Relaxed structures: amorphous Zr78Nb14Al8

A learned potential made each cell by melting and quenching, and DFT then relaxed it at 0 K.

A cell of the glass, with its volume free (8 Al, 14 Nb and 78 Zr atoms), relaxed in r2SCAN:
100
Lattice="12.9975 0 0 0 12.9975 0 0 0 12.9975" pbc="T T T"
Zr 9.844 7.573 0.221
Zr 1.838 10.35 0.369
Zr 12.472 3.07 0.578
Zr 2.587 2.441 0.679
Zr 3.641 5.356 0.806
Al 9.573 10.53 0.934
Zr 7.884 1.915 0.958
Al 9.798 4.087 1.012
Zr 7.419 5.853 1.051
Zr 4.846 7.869 1.43
Nb 5.119 0.835 1.634
Zr 10.54 0.642 1.652
Zr 11.839 5.965 1.709
Zr 1.762 7.588 1.843
Zr 4.817 10.956 1.785
Al 2.512 12.817 2.129
Zr 5.498 3.8 2.309
Zr 7.663 12.321 2.346
Zr 12.694 11.589 2.381
Zr 11.913 8.767 2.641
Zr 7.506 9.128 2.672
Nb 0.379 1.598 2.798
Zr 1.286 4.502 2.894
Zr 9.44 6.852 3.344
Nb 2.166 10.275 3.359
Zr 11.181 3.373 3.513
Zr 8.221 3.834 3.629
Al 3.704 6.13 3.681
Zr 3.188 2.399 3.802
Zr 9.916 10.805 3.798
Zr 6.59 6.382 4.189
Zr 4.857 9.067 4.173
Nb 6.108 1.75 4.257
Nb 4.29 12.565 4.429
Nb 11.678 0.499 4.503
Nb 1.486 7.876 4.566
Zr 12.136 6.068 4.749
Zr 8.804 1.011 4.774
Zr 6.838 11.626 5.062
Zr 1.525 12.886 5.165
Zr 12.693 10.45 5.3
Nb 7.77 8.62 5.592
Zr 0.481 2.754 5.758
Zr 1.878 5.415 5.913
Zr 4.895 4.39 5.953
Zr 10.833 8.463 6.012
Zr 2.771 10.201 6.049
Zr 9.168 5.905 6.174
Zr 4.313 7.367 6.263
Zr 10.431 2.894 6.427
Al 7.548 3.413 6.509
Zr 3.685 1.825 6.55
Zr 9.398 11.57 6.555
Nb 11.947 0.211 7.044
Zr 5.769 9.947 7.307
Zr 6.553 0.772 7.381
Zr 0.825 8.048 7.39
Zr 11.979 5.329 7.513
Zr 3.836 12.286 7.503
Zr 6.682 6.284 7.824
Nb 0.909 11.208 7.996
Al 1.392 1.012 8.212
Zr 8.756 8.541 8.155
Zr 2.367 3.837 8.278
Zr 11.096 10.644 8.616
Zr 9.49 1 8.71
Zr 9.25 4.23 8.895
Zr 3.668 6.648 8.864
Zr 12.137 2.89 8.954
Zr 3.256 9.618 9.134
Zr 5.953 3.664 9.188
Zr 7.899 11.47 9.227
Zr 11.185 7.464 9.594
Zr 3.983 1.508 9.767
Nb 12.242 0.001 9.906
Zr 0.808 6.045 9.911
Zr 6.102 8.768 9.951
Al 5.164 11.78 10.022
Zr 0.541 9.315 10.19
Zr 7.135 1.149 10.62
Zr 8.333 6.704 10.593
Zr 2.034 12.025 10.631
Zr 1.166 2.305 10.92
Zr 3.33 4.539 10.871
Zr 9.559 9.632 11.091
Zr 11.126 5.072 11.461
Zr 5.608 6.153 11.529
Zr 10.594 1.952 11.575
Zr 8.104 3.911 11.643
Nb 9.524 12.515 11.722
Zr 2.891 7.684 11.797
Al 4.464 10.157 12.002
Zr 5.325 2.831 12.286
Zr 11.969 10.812 12.32
Zr 12.749 7.706 12.43
Zr 6.807 11.893 12.512
Nb 3.881 12.947 12.483
Zr 7.127 8.803 12.768
Zr 0.334 0.245 12.916
Nb 1.144 5.222 12.942

A cell of the glass, with its volume free (8 Al, 14 Nb and 78 Zr atoms), relaxed in r2SCAN:
100
Lattice="13.0114 0 0 0 13.0114 0 0 0 13.0114" pbc="T T T"
Zr 12.606 3.974 0.023
Zr 6.979 0.74 0.094
Zr 7.971 6.273 0.129
Al 6.504 3.561 0.217
Zr 11.862 0.626 0.628
Zr 3.941 7.381 0.757
Zr 10.524 8.575 0.977
Nb 0.409 6.796 1.14
Zr 4.035 2.091 1.236
Al 2.279 4.62 1.244
Zr 7.085 9.286 1.306
Zr 9.313 11.352 1.275
Zr 10.728 5.636 1.467
Zr 2.198 12.043 1.592
Zr 12.511 10.604 1.68
Al 5.007 4.774 2.005
Nb 1.028 2.133 2.141
Zr 5.489 12.217 2.192
Zr 9.183 1.115 2.298
Zr 8.043 4.578 2.629
Al 1.724 8.843 2.598
Nb 6.309 2.163 2.688
Zr 11.095 2.918 2.84
Zr 4.391 9.557 2.833
Zr 9.047 7.527 3.199
Zr 6.021 7.104 3.352
Zr 12.192 12.985 3.373
Zr 0.243 5.03 3.483
Zr 3.022 6.405 3.458
Zr 12.2 7.999 3.593
Zr 2.877 0.553 3.807
Zr 3.064 3.501 3.994
Zr 10.45 10.507 4.023
Zr 7.929 12.592 4.319
Zr 7.271 9.73 4.426
Zr 1.117 10.837 4.588
Nb 5.731 4.26 4.747
Zr 8.037 2.725 4.949
Zr 10.204 5.133 4.85
Zr 0.388 2.181 5.026
Zr 4.246 11.266 5.174
Zr 5.373 1.179 5.398
Zr 10.354 1.333 5.451
Zr 1.956 8.022 5.508
Nb 7.452 6.128 5.739
Zr 9.724 8.183 5.894
Al 12.298 6.626 6.029
Zr 5.245 8.339 6.189
Nb 4.195 5.612 6.337
Al 12.271 12.454 6.286
Zr 1.476 4.885 6.507
Zr 9.751 11.259 6.768
Zr 2.066 12.843 6.751
Zr 6.688 11.098 6.944
Zr 3.079 2.565 6.98
Zr 12.545 9.399 6.961
Zr 11.646 3.868 7.17
Zr 7.802 0.687 7.39
Zr 2.716 10.149 7.538
Zr 5.938 3.293 7.8
Zr 8.657 4.132 7.777
Nb 0.14 1.709 7.864
Nb 10.387 6.356 8.05
Nb 2.986 7.302 8.018
Zr 4.803 0.159 8.209
Zr 7.99 8.514 8.2
Zr 10.413 0.948 8.451
Zr 5.977 6.393 8.558
Zr 0.173 6.732 8.806
Zr 12.765 11.883 9.111
Zr 3.416 4.712 9.202
Nb 10.751 8.904 9.23
Zr 5.445 9.763 9.265
Zr 8.615 11.269 9.457
Zr 2.148 1.069 9.631
Zr 0.618 3.949 9.812
Zr 0.659 9.187 10.026
Zr 7.959 1.918 10.196
Zr 2.999 11.276 10.224
Zr 10.487 4.176 10.277
Al 8.887 6.698 10.303
Nb 6.023 12.498 10.621
Zr 7.137 4.489 10.66
Zr 3.558 7.954 10.737
Zr 12.258 1.567 10.842
Zr 4.863 2.274 10.804
Zr 6.403 7.832 11.421
Zr 11.545 7.059 11.602
Nb 9.107 9.126 11.585
Zr 9.648 0.118 11.711
Zr 1.554 6.173 11.785
Zr 11.46 10.678 11.75
Zr 4.391 5.009 12.025
Nb 0.955 12.177 11.976
Nb 7.329 10.979 12.085
Al 3.785 0.054 12.306
Zr 1.971 2.412 12.27
Zr 4.483 10.322 12.703
Zr 1.443 9.301 12.846
Zr 9.398 3.146 12.986

A cell of the glass, with its volume free (8 Al, 14 Nb and 78 Zr atoms), relaxed in r2SCAN:
100
Lattice="13.0085 0 0 0 13.0085 0 0 0 13.0085" pbc="T T T"
Zr 8.706 2.999 0.007
Zr 1.733 1.017 0.194
Zr 12.355 12.343 0.461
Zr 4.663 8.942 1.028
Zr 2.289 10.964 1.006
Zr 12.466 9.488 1.274
Zr 10.611 7.445 1.484
Zr 3.066 5.966 1.641
Nb 7.338 11.036 1.554
Zr 11.173 4.349 1.677
Zr 9.677 0.207 1.796
Zr 6.02 5.212 1.885
Zr 4.782 12.617 1.945
Zr 3.918 2.577 2.018
Zr 7.491 8.135 2.053
Zr 6.97 2.105 2.224
Al 0.364 6.729 2.242
Zr 1.172 3.813 2.552
Zr 12.527 1.404 2.806
Zr 8.666 5.121 2.772
Al 2.196 0.38 3.047
Zr 9.872 10.338 3.107
Zr 2.242 8.798 3.21
Zr 0.074 11.231 3.5
Nb 9.718 2.55 3.638
Zr 5.543 10.111 3.578
Nb 4.52 7.151 3.657
Nb 4.18 4.394 4.122
Nb 11.621 5.67 4.074
Al 9.438 7.511 4.096
Zr 7.677 12.816 4.192
Zr 12.159 8.397 4.328
Zr 4.821 0.911 4.644
Zr 1.794 6.033 4.832
Zr 6.838 6.503 4.838
Zr 10.676 12.865 4.753
Zr 2.995 11.237 4.895
Zr 6.956 3.311 4.993
Zr 2.347 2.52 5.141
Zr 12.405 3.155 5.332
Zr 7.687 9.557 5.304
Zr 0.628 12.922 5.68
Zr 9.564 5.133 5.911
Nb 9.547 2.101 6.148
Zr 4.529 8.466 6.17
Nb 11.611 10.649 6.446
Zr 5.635 11.552 6.371
Zr 1.123 9.332 6.467
Zr 4.638 5.401 6.765
Zr 12.49 6.478 6.82
Zr 9.855 8.326 6.855
Zr 8.987 11.412 7.174
Nb 3.14 12.949 7.182
Zr 4.763 2.37 7.433
Zr 7.329 0.777 7.566
Al 2.324 6.956 7.619
Zr 1.867 4.233 7.678
Zr 7.321 6.84 7.843
Zr 11.118 0.457 7.922
Zr 7.858 3.725 7.938
Zr 1.089 1.576 8.023
Zr 11.534 3.627 8.041
Al 3.509 10.329 8.21
Zr 6.611 9.831 8.505
Zr 0.627 11.441 8.486
Al 12.007 8.739 8.708
Zr 10.259 6.172 8.898
Zr 4.784 7.588 9.152
Nb 5.178 4.537 9.534
Nb 1.607 8.622 9.607
Zr 5.099 12.56 9.597
Nb 0.163 6.223 9.701
Zr 10.775 11.048 9.918
Zr 3.306 2.267 10.015
Zr 9.748 2.214 10.062
Zr 8.84 8.425 10.08
Zr 8.103 12.055 10.132
Zr 6.562 2.105 10.238
Zr 0.358 3.325 10.39
Zr 2.781 5.851 10.388
Nb 12.59 0.494 10.515
Zr 7.689 5.125 10.561
Zr 2.362 12.449 10.595
Zr 3.772 9.664 11.138
Zr 11.58 7.917 11.531
Zr 0.344 10.471 11.49
Zr 10.699 4.82 11.572
Zr 6.799 9.522 11.855
Al 10.081 0.151 11.956
Zr 5.255 6.66 12.131
Al 4.502 1.314 12.407
Nb 5.781 3.837 12.366
Nb 4.831 11.619 12.423
Zr 2.861 3.776 12.568
Zr 1.745 7.929 12.622
Zr 0.3 5.368 12.701
Zr 7.217 0.275 12.753
Zr 11.969 2.312 12.874
Zr 8.379 6.384 12.879
Zr 9.65 10.336 12.927

A cell of the glass, with its volume free (8 Al, 14 Nb and 78 Zr atoms), relaxed in r2SCAN:
100
Lattice="13.0105 0 0 0 13.0105 0 0 0 13.0105" pbc="T T T"
Zr 4.413 10.211 0.238
Nb 2.963 12.939 0.221
Zr 12.778 7.494 0.332
Zr 0.163 0.671 0.586
Zr 8.059 0.879 0.747
Nb 6.813 5.701 0.68
Zr 1.142 10.665 0.704
Zr 2.908 2.738 1.012
Zr 10.038 8.768 0.966
Al 5.86 3.145 1.335
Nb 2.529 7.957 1.272
Al 4.052 5.435 1.501
Zr 7.098 10.728 1.697
Zr 5.28 0.14 1.828
Al 11.396 4.561 1.755
Zr 10.796 11.394 2.007
Zr 8.611 3.71 2.321
Zr 1.071 5.457 2.388
Zr 5.559 8.038 2.353
Zr 10.781 1.372 2.646
Zr 8.342 6.767 2.793
Zr 3.45 10.315 2.949
Zr 0.478 2.689 2.997
Zr 11.237 7.128 3.093
Zr 2.815 0.516 3.221
Nb 1.017 8.789 3.306
Zr 0.224 12.337 3.442
Zr 8.202 12.677 3.648
Zr 6.004 5.182 3.783
Zr 8.81 9.513 3.803
Zr 3.271 6.733 3.895
Zr 6.346 2.065 3.961
Zr 3.486 3.464 4.246
Zr 5.762 11.287 4.547
Zr 11.135 4.508 4.609
Zr 11.766 9.751 4.662
Nb 10.682 12.222 5.028
Zr 0.455 6.835 5.133
Zr 9.252 2.017 5.331
Nb 8.255 4.548 5.319
Zr 6.38 8.119 5.402
Zr 12.186 1.563 5.577
Zr 2.259 11.371 5.571
Nb 4.384 0.63 5.843
Nb 1.891 1.238 5.814
Zr 9.529 7.25 5.796
Zr 3.399 8.834 5.809
Zr 1.066 4.156 6.148
Nb 5.892 3.287 6.442
Zr 8.338 10.836 6.377
Zr 4.08 5.649 6.61
Zr 7.068 0.498 6.718
Al 0.573 9.244 6.777
Al 6.867 5.921 7.394
Zr 11.174 3.595 7.484
Zr 5.208 10.988 7.499
Zr 12.847 11.979 7.498
Zr 12.04 6.534 7.564
Zr 10.743 9.342 7.574
Zr 10.133 0.495 7.791
Zr 3.361 2.87 7.851
Zr 8.306 3.262 8.113
Zr 1.769 7.069 8.121
Nb 5.053 8.003 8.051
Nb 0.603 1.789 8.245
Al 2.727 12.96 8.19
Zr 9.395 6.193 8.603
Zr 7.93 8.715 8.561
Zr 2.659 9.998 8.557
Al 7.617 11.688 9.141
Zr 5.504 0.805 9.179
Zr 5.786 3.835 9.378
Zr 0.917 4.282 9.382
Zr 12.968 9.499 9.681
Zr 3.739 6.08 9.81
Zr 10.554 11.408 9.774
Zr 11.7 1.556 10.285
Zr 10.552 4.237 10.339
Zr 5.59 9.571 10.353
Zr 8.571 1.029 10.52
Zr 7.047 6.374 10.502
Zr 12.659 6.599 10.529
Zr 10.022 8.297 10.789
Zr 3.485 11.862 10.774
Zr 0.596 12.311 10.816
Zr 2.495 2.012 10.868
Zr 2.183 8.754 11.431
Zr 7.653 3.566 11.906
Zr 8.692 10.838 11.888
Zr 6.249 12.254 11.9
Nb 5.148 1.633 12.032
Nb 4.658 4.222 11.964
Zr 2.039 5.559 12.244
Nb 11.742 10.233 12.208
Zr 4.691 7.258 12.278
Al 10.661 12.847 12.381
Zr 0.005 3.667 12.503
Zr 9.683 5.886 12.789
Zr 7.297 8.45 12.766
Zr 10.319 2.649 12.877

A cell of the glass, with its volume free (8 Al, 14 Nb and 78 Zr atoms), relaxed in r2SCAN:
100
Lattice="13.0233 0 0 0 13.0233 0 0 0 13.0233" pbc="T T T"
Nb 8.732 5.002 0.327
Zr 9.375 0.449 0.39
Zr 2.307 9.96 0.407
Zr 9.91 7.776 0.464
Zr 0.27 12.337 0.617
Zr 6.918 1.993 0.76
Zr 5.206 9.214 0.995
Zr 0.978 4.528 1.124
Zr 2.243 1.679 1.335
Al 4.535 3.564 1.269
Zr 10.306 10.803 1.316
Zr 6.703 6.543 1.428
Zr 3.722 6.356 1.502
Zr 6.778 11.868 1.784
Zr 12.976 7.458 1.881
Al 9.361 3.04 2.032
Zr 12.063 1.793 2.063
Nb 11.453 4.854 2.079
Al 8.048 9.07 2.35
Nb 3.356 11.353 2.444
Zr 4.683 0.819 2.806
Zr 0.317 10.503 2.823
Zr 2.74 8.588 3.133
Zr 6.665 3.761 3.283
Zr 9.097 5.969 3.264
Zr 8.405 0.861 3.39
Zr 11.005 12.274 3.631
Zr 10.769 8.88 3.693
Zr 1.445 0.321 3.921
Zr 5.692 8.371 3.876
Zr 3.476 3.171 3.994
Zr 1.71 5.849 4.095
Zr 0.407 3.321 4.182
Nb 4.575 5.682 4.258
Al 11.807 6.081 4.572
Zr 8.484 10.971 4.596
Zr 5.539 11.327 4.607
Zr 10.403 3.353 4.656
Al 0.482 8.448 4.907
Nb 8.628 8.245 5.075
Zr 2.622 10.886 5.248
Nb 6.364 1.166 5.315
Zr 11.991 1.101 5.717
Zr 6.914 6.25 5.751
Nb 7.829 3.317 5.939
Zr 12.29 11.154 5.962
Zr 3.509 7.652 6.061
Zr 9.065 0.46 6.342
Al 1.589 1.926 6.329
Nb 9.771 5.586 6.421
Zr 4.155 0.819 6.486
Nb 5.386 3.857 6.538
Al 6.635 9.252 6.627
Zr 2.674 4.569 6.8
Zr 11.183 8.259 6.916
Zr 0.354 6.427 7.088
Zr 12.528 3.736 7.172
Zr 9.511 10.577 7.516
Zr 1.183 9.425 7.567
Zr 6.706 12.034 7.558
Zr 1.657 12.386 7.705
Zr 4.168 10.077 7.919
Zr 9.771 2.92 8.007
Zr 8.53 7.519 8.178
Zr 6.503 1.924 8.609
Zr 5.626 7.188 8.645
Zr 12.451 0.983 8.681
Zr 7.476 4.804 8.741
Nb 10.999 5.842 8.847
Zr 2.498 2.128 8.992
Zr 2.709 7.283 8.986
Zr 9.307 0.056 9.418
Zr 12.124 10.979 9.372
Zr 4.405 4.423 9.46
Zr 7.482 10.036 9.647
Zr 4.472 12.723 9.568
Nb 12.962 7.836 9.75
Zr 1.159 4.922 9.865
Zr 11.512 3.355 10.282
Zr 10.205 8.469 10.329
Zr 1.978 9.856 10.45
Nb 9.423 5.471 10.908
Zr 1.658 12.757 10.874
Zr 4.916 10.16 11.043
Zr 8.49 2.602 11.177
Zr 6.92 12.95 11.333
Zr 7.437 7.375 11.38
Nb 10.028 11.05 11.446
Zr 11.594 0.441 11.485
Zr 4.502 7.175 11.536
Zr 4.552 2.045 11.571
Zr 0.979 2.483 11.863
Zr 6.188 4.547 11.966
Zr 12.033 6.079 12.122
Al 3.16 4.577 12.169
Zr 1.726 7.194 12.312
Zr 12.504 9.51 12.37
Zr 7.726 10.172 12.653
Nb 10.998 3.34 12.866
Zr 4.191 12.484 12.897

A cell of the glass, with its volume free (8 Al, 14 Nb and 78 Zr atoms), relaxed in r2SCAN:
100
Lattice="13.0007 0 0 0 13.0007 0 0 0 13.0007" pbc="T T T"
Zr 10.163 5.524 0.014
Zr 6.044 5.414 0.148
Zr 11.428 2.793 0.218
Zr 4.687 10.942 0.42
Zr 5.132 2.619 0.52
Zr 2.473 7.314 0.471
Al 9.477 0.185 0.712
Zr 2.743 4.442 0.775
Zr 1.199 1.881 1.019
Zr 5.549 8.374 1.013
Zr 7.96 10.428 1.271
Zr 11.166 10.642 1.345
Zr 12.904 5.344 1.637
Zr 3.809 0.444 1.792
Zr 7.997 6.823 1.982
Zr 6.85 0.576 2.097
Zr 1.377 11.715 2.183
Zr 11.886 0.597 2.336
Zr 10.376 7.955 2.331
Al 9.382 1.969 2.6
Zr 4.723 5.517 2.739
Zr 0.359 8.732 2.698
Zr 7.194 3.928 2.754
Zr 10.24 4.596 2.859
Zr 3.298 9.232 3.093
Zr 2.829 3.045 3.426
Zr 5.993 11.003 3.357
Zr 2.115 6.235 3.569
Zr 9.237 12.131 3.551
Zr 12.725 3.342 3.776
Zr 6.058 7.755 3.976
Nb 12.045 11.588 4.261
Al 12.223 6.271 4.439
Zr 5.518 1.996 4.517
Zr 0.998 0.815 4.564
Zr 8.407 9.458 4.63
Zr 3.562 12.409 4.562
Zr 9.169 6.356 4.938
Nb 1.312 10.57 5.02
Zr 10.956 1.12 5.242
Zr 8.449 2.746 5.234
Zr 11.52 9.067 5.205
Nb 6.653 5.004 5.579
Nb 4.205 4.466 5.678
Zr 4.716 9.902 5.793
Zr 7.316 12.83 5.83
Nb 4.208 7.112 5.922
Zr 1.372 7.985 5.889
Zr 1.357 4.543 6.068
Al 3.122 1.972 6.22
Zr 10.987 4.143 6.413
Nb 6.942 7.584 6.716
Zr 9.908 11.452 6.758
Zr 12.871 12.388 7.129
Zr 9.69 8.158 7.293
Zr 4.84 12.703 7.263
Zr 12.993 2.299 7.402
Zr 6.231 2.579 7.493
Zr 12.209 6.501 7.568
Zr 7.119 10.325 7.671
Zr 2.354 10.278 7.836
Zr 9.923 1.623 8.048
Zr 8.677 5.065 8.015
Zr 2.397 6.468 8.148
Zr 12.288 9.582 8.16
Zr 5.648 5.604 8.495
Zr 3.381 3.525 8.592
Zr 2.319 0.569 8.705
Zr 4.685 8.545 8.659
Zr 7.721 12.802 9.116
Nb 0.675 4.395 9.203
Nb 7.689 7.67 9.461
Al 11.059 12.178 9.539
Nb 9.305 9.88 9.573
Zr 4.533 11.534 9.76
Al 4.946 1.329 9.895
Al 7.936 2.695 9.901
Zr 10.753 3.855 10.023
Zr 10.706 6.952 10.188
Zr 0.996 11.224 10.151
Zr 12.836 1.659 10.393
Zr 0.882 8.019 10.36
Nb 5.621 3.851 10.841
Nb 8.155 5.397 10.948
Zr 3.287 5.731 10.916
Zr 6.67 10.198 10.989
Nb 9.89 1.218 11.114
Zr 5.685 7.401 11.231
Nb 3.364 9.228 11.153
Zr 2.682 2.629 11.332
Zr 11.519 9.863 11.376
Nb 9.164 11.529 11.66
Zr 0.316 5.08 11.794
Zr 2.929 12.724 11.969
Zr 6.603 0.273 12.052
Zr 8.765 8.308 12.284
Zr 12.341 12.71 12.41
Zr 8.181 2.964 12.881
Zr 1.328 10.085 12.869
Al 12.325 7.665 12.994
